Relaxed structures: Im-3m Na(110) on Pnma YCuS2(100)

12 cells of Na(110) on 6 of YCuS2(100), with [1-10] along [010]; the film is strained by −0.4% and −0.7% in the plane and +0.7% along its normal. The learned potential PET-MAD placed the film on the substrate, for up to three pairs of terminations. DFT then relaxed up to 6 Å on each side of the interface, with the rest of the substrate held and the rest of the film rigid, and the same atoms of each slab alone.

The interface (Cu36Na48S72Y36), relaxed in r2SCAN+rVV10:
192
Lattice="11.7902 0 0 0 12.4583 0 0 0 43.2" pbc="T T F"
S 2.951 4.713 6.731
S 6.881 4.713 6.731
S 10.811 4.713 6.731
S 2.951 10.943 6.731
S 6.881 10.943 6.731
S 10.811 10.943 6.731
Y 0.985 6.043 7.786
Y 4.916 6.043 7.786
Y 8.846 6.043 7.786
Y 0.985 12.272 7.786
Y 4.916 12.272 7.786
Y 8.846 12.272 7.786
Cu 2.96 3.857 8.835
Cu 6.89 3.857 8.835
Cu 10.82 3.857 8.835
Cu 2.96 10.087 8.835
Cu 6.89 10.087 8.835
Cu 10.82 10.087 8.835
S 2.947 1.51 8.938
S 6.877 1.51 8.938
S 10.807 1.51 8.938
S 2.947 7.739 8.938
S 6.877 7.739 8.938
S 10.807 7.739 8.938
S 0.985 4.642 10.048
S 4.915 4.642 10.048
S 8.845 4.642 10.048
S 0.985 10.871 10.048
S 4.915 10.871 10.048
S 8.845 10.871 10.048
Cu 0.983 2.311 10.062
Cu 4.913 2.311 10.062
Cu 8.843 2.311 10.062
Cu 0.983 8.54 10.062
Cu 4.913 8.54 10.062
Cu 8.843 8.54 10.062
Y 2.949 6.207 11.271
Y 6.879 6.207 11.271
Y 10.809 6.207 11.271
Y 2.949 12.437 11.271
Y 6.879 12.437 11.271
Y 10.809 12.437 11.271
S 0.983 1.491 12.204
S 4.913 1.491 12.204
S 8.843 1.491 12.204
S 0.983 7.721 12.204
S 4.913 7.721 12.204
S 8.843 7.721 12.204
S 2.948 4.606 13.434
S 6.878 4.606 13.434
S 10.808 4.606 13.434
S 2.948 10.835 13.434
S 6.878 10.835 13.434
S 10.808 10.835 13.434
Y 0.983 3.086 14.375
Y 4.913 3.086 14.375
Y 8.843 3.086 14.375
Y 0.983 9.316 14.375
Y 4.913 9.316 14.375
Y 8.843 9.316 14.375
Cu 2.948 5.463 15.55
Cu 6.878 5.463 15.55
Cu 10.808 5.463 15.55
Cu 2.948 11.692 15.55
Cu 6.878 11.692 15.55
Cu 10.808 11.692 15.55
S 2.948 1.57 15.654
S 6.878 1.57 15.654
S 10.808 1.57 15.654
S 2.948 7.799 15.654
S 6.878 7.799 15.654
S 10.808 7.799 15.654
S 0.983 4.659 16.682
S 4.913 4.659 16.682
S 8.843 4.659 16.682
S 0.983 10.888 16.682
S 4.913 10.888 16.682
S 8.843 10.888 16.682
Cu 0.983 0.766 16.786
Cu 4.913 0.766 16.786
Cu 8.843 0.766 16.786
Cu 0.983 6.995 16.786
Cu 4.913 6.995 16.786
Cu 8.843 6.995 16.786
Y 2.948 3.143 17.962
Y 6.878 3.143 17.962
Y 10.808 3.143 17.962
Y 2.948 9.372 17.962
Y 6.878 9.372 17.962
Y 10.808 9.372 17.962
S 0.983 1.623 18.902
S 4.913 1.623 18.902
S 8.843 1.623 18.902
S 0.983 7.852 18.902
S 4.913 7.852 18.902
S 8.843 7.852 18.902
S 2.948 4.738 20.133
S 6.878 4.738 20.133
S 10.808 4.738 20.133
S 2.948 10.967 20.133
S 6.878 10.967 20.133
S 10.808 10.967 20.133
Y 0.978 0.037 21.067
Y 4.905 0.029 21.055
Y 8.846 0.026 21.061
Y 0.987 6.257 21.059
Y 4.914 6.26 21.063
Y 8.841 6.253 21.058
S 2.93 1.623 22.28
S 6.877 1.609 22.259
S 10.803 1.607 22.311
Cu 2.955 3.972 22.285
Cu 6.868 3.961 22.282
Cu 10.815 3.954 22.281
S 6.881 7.829 22.298
S 10.8 7.837 22.253
S 2.961 7.852 22.268
Cu 2.93 10.202 22.282
Cu 6.87 10.178 22.276
Cu 10.81 10.194 22.281
Cu 0.979 8.635 23.347
Cu 8.823 2.35 23.441
Cu 4.908 2.394 23.384
S 1.005 4.709 23.436
S 4.905 4.738 23.421
S 8.84 4.697 23.412
Cu 8.851 8.575 23.427
S 4.883 10.931 23.423
S 8.846 10.924 23.415
S 0.977 10.977 23.419
Cu 0.965 2.361 23.485
Cu 4.933 8.586 23.45
Y 6.844 0.091 24.478
Y 2.947 0.173 24.546
Y 10.833 6.336 24.502
Y 10.79 0.12 24.574
Y 6.883 6.327 24.557
Y 2.94 6.427 24.552
S 4.957 1.603 25.524
S 0.937 7.891 25.498
S 8.777 1.531 25.598
S 4.941 7.824 25.631
S 8.872 7.76 25.587
S 0.969 1.596 25.67
Na 10.652 9.45 26.873
Na 6.914 3.15 26.962
Na 1.211 4.204 27.034
Na 4.156 10.133 27.174
Na 7.064 8.56 27.535
Na 10.534 2.213 27.626
Na 3.588 1.912 27.825
Na 4.7 5.773 27.792
Na 9.381 5.787 27.8
Na 1.033 11.928 27.805
Na 8.149 12.053 27.847
Na 1.59 7.679 28.096
Na 4.369 12.021 30.368
Na 7.198 5.867 30.543
Na 7.255 1.751 30.599
Na 1.344 5.594 30.614
Na 4.293 7.967 30.644
Na 10.271 7.99 30.564
Na 10.282 12.03 30.566
Na 1.339 1.724 30.685
Na 4.329 3.758 30.712
Na 10.149 3.774 30.7
Na 1.431 10.025 30.724
Na 7.27 9.994 30.709
Na 4.306 1.686 33.66
Na 10.201 1.686 33.66
Na 1.359 3.762 33.66
Na 7.254 3.762 33.66
Na 4.306 5.839 33.66
Na 10.201 5.839 33.66
Na 1.359 7.915 33.66
Na 7.254 7.915 33.66
Na 4.306 9.992 33.66
Na 10.201 9.992 33.66
Na 1.359 12.068 33.66
Na 7.254 12.068 33.66
Na 1.359 1.69 36.637
Na 7.254 1.69 36.637
Na 4.306 3.766 36.637
Na 10.201 3.766 36.637
Na 1.359 5.843 36.637
Na 7.254 5.843 36.637
Na 4.306 7.919 36.637
Na 10.201 7.919 36.637
Na 1.359 9.995 36.637
Na 7.254 9.995 36.637
Na 4.306 12.072 36.637
Na 10.201 12.072 36.637

The strained slab of Im-3m Na(110) alone (Na48), relaxed in r2SCAN+rVV10:
48
Lattice="11.7902 0 0 0 12.4583 0 0 0 22.4" pbc="T T F"
Na 10.16 10.009 6.745
Na 4.29 1.64 6.817
Na 10.213 1.716 6.773
Na 7.244 3.73 6.789
Na 1.363 3.844 6.796
Na 4.346 5.856 6.784
Na 10.162 5.87 6.807
Na 7.229 7.953 6.8
Na 4.253 9.982 6.839
Na 1.316 12.054 6.811
Na 7.241 12.081 6.829
Na 1.325 7.871 6.851
Na 1.367 1.713 9.688
Na 7.241 1.693 9.741
Na 4.306 3.792 9.719
Na 10.197 3.765 9.726
Na 7.268 5.86 9.684
Na 4.264 7.913 9.707
Na 10.2 7.947 9.723
Na 1.345 10.019 9.739
Na 7.232 9.984 9.746
Na 10.166 12.08 9.687
Na 1.336 5.85 9.764
Na 4.307 12.074 9.765
Na 4.294 1.703 12.678
Na 10.19 1.703 12.678
Na 1.347 3.78 12.678
Na 7.242 3.78 12.678
Na 4.294 5.856 12.678
Na 10.19 5.856 12.678
Na 1.347 7.933 12.678
Na 7.242 7.933 12.678
Na 4.294 10.009 12.678
Na 10.19 10.009 12.678
Na 1.347 12.085 12.678
Na 7.242 12.085 12.678
Na 1.347 1.708 15.655
Na 7.242 1.708 15.655
Na 4.295 3.784 15.655
Na 10.19 3.784 15.655
Na 1.347 5.86 15.655
Na 7.242 5.86 15.655
Na 4.295 7.937 15.655
Na 10.19 7.937 15.655
Na 1.347 10.013 15.655
Na 7.242 10.013 15.655
Na 4.295 12.089 15.655
Na 10.19 12.089 15.655
